Relaxed structures from a DFT study of the aqueous cleavage of the Si-Si bond of Si(OH)3-SiH2OH (a cluster model of silicon) by HF2⁻; 3 further explicit waters

They can include metastable forms and fragments. Learned potentials proposed many of the starting structures.

The reactants' complex (2 F, 13 H, 7 O and 2 Si atoms, charge -1, singlet), relaxed in B3LYP-D4 in a continuum of water:
24
pbc="F F F"
O 1.484 0.207 -0.309
Si 0.855 -1.258 -0.725
O -0.028 -1.909 0.495
O 2.043 -2.401 -0.905
Si -0.351 -0.963 -2.727
O -1.933 -0.547 -2.466
F -0.406 1.335 2.734
F -1.669 -0.385 1.901
O -0.176 2.455 0.133
O -2.475 0.962 -0.344
O 2.176 0.658 2.234
H 1.833 0.324 0.621
H -0.659 -1.34 1.002
H 2.705 -2.266 -1.6
H -0.37 -2.234 -3.5
H 0.334 0.053 -3.579
H -2.146 0.028 -1.676
H -1.025 0.499 2.352
H -0.243 2.282 1.092
H 0.429 1.746 -0.174
H -1.727 1.604 -0.28
H -2.341 0.404 0.452
H 1.269 0.884 2.541
H 2.419 -0.141 2.727

The products' complex (2 F, 13 H, 7 O and 2 Si atoms, charge -1, singlet), relaxed in B3LYP-D4 in a continuum of water:
24
pbc="F F F"
O -1.591 -1.605 -0.397
Si -0.519 -1.376 -1.59
O 0.905 -2.082 -1.262
O -0.383 0.18 -2.033
Si -0.065 0.307 2.855
O 0.619 0.931 1.484
F -1.038 -2.182 -2.891
F -0.908 1.905 -0.282
O 2.343 1.016 -2.345
O -2.989 0.509 0.429
O 2.523 -0.419 0.101
H -2.187 -0.857 -0.109
H 2.611 0.582 -1.511
H -2.287 1.165 0.167
H -0.824 -0.937 2.574
H 1.051 -0.003 3.779
H 1.895 0.089 0.676
H 0.017 1.349 0.784
H 1.394 0.787 -2.403
H -0.606 0.907 -1.358
H -3.765 0.729 -0.109
H -0.982 1.291 3.484
H 1.555 -1.556 -0.725
H 3.232 -0.732 0.683

An intermediate (2 F, 13 H, 7 O and 2 Si atoms, charge -1, singlet), relaxed in B3LYP-D4 in a continuum of water:
24
pbc="F F F"
O -0.923 1.695 0.764
Si 0.773 1.544 0.875
O 1.515 2.367 2.152
O 0.645 0.08 1.841
Si 1.957 0.381 -0.805
O 1.281 -1.105 -1.221
F 0.937 3.017 -0.126
F -2.417 -2.321 0.724
O 0.351 -2.414 0.95
O -2.412 -0.226 -0.408
O -1.013 -0.731 -2.662
H -1.189 2.498 0.291
H 1.715 3.288 1.933
H 0.279 0.209 2.73
H 3.382 0.16 -0.401
H 2.011 1.103 -2.105
H 0.952 -1.675 -0.474
H -2.418 -1.383 0.239
H -0.616 -2.532 0.855
H 0.436 -1.525 1.389
H -1.947 -0.39 -1.274
H -1.859 0.454 0.067
H -1.287 -1.547 -3.107
H -0.152 -0.946 -2.225

An intermediate (2 F, 13 H, 7 O and 2 Si atoms, charge -1, singlet), relaxed in B3LYP-D4 in a continuum of water:
24
pbc="F F F"
O 1.092 -1.535 -0.409
Si 1.875 -1.127 0.965
O 0.926 -1.254 2.268
O 2.639 0.296 0.793
Si 0.279 2.562 0.536
O -1.29 1.565 0.473
F 3.072 -2.184 1.185
F -1.452 -0.405 1.956
O -1.722 0.376 -1.791
O 0.913 0.174 -2.591
O -1.549 -1.912 -0.184
H 0.131 -1.801 -0.353
H -1.966 -2.781 -0.078
H 2.014 1.093 0.727
H -0.033 3.305 -0.752
H -0.263 3.621 1.482
H -1.492 1.162 -0.444
H -1.356 0.773 1.133
H -0.817 0.363 -2.19
H -1.815 -0.519 -1.399
H 1.39 0.994 -2.391
H 1.101 -0.418 -1.828
H -0.019 -0.912 2.209
H -1.656 -1.435 0.682
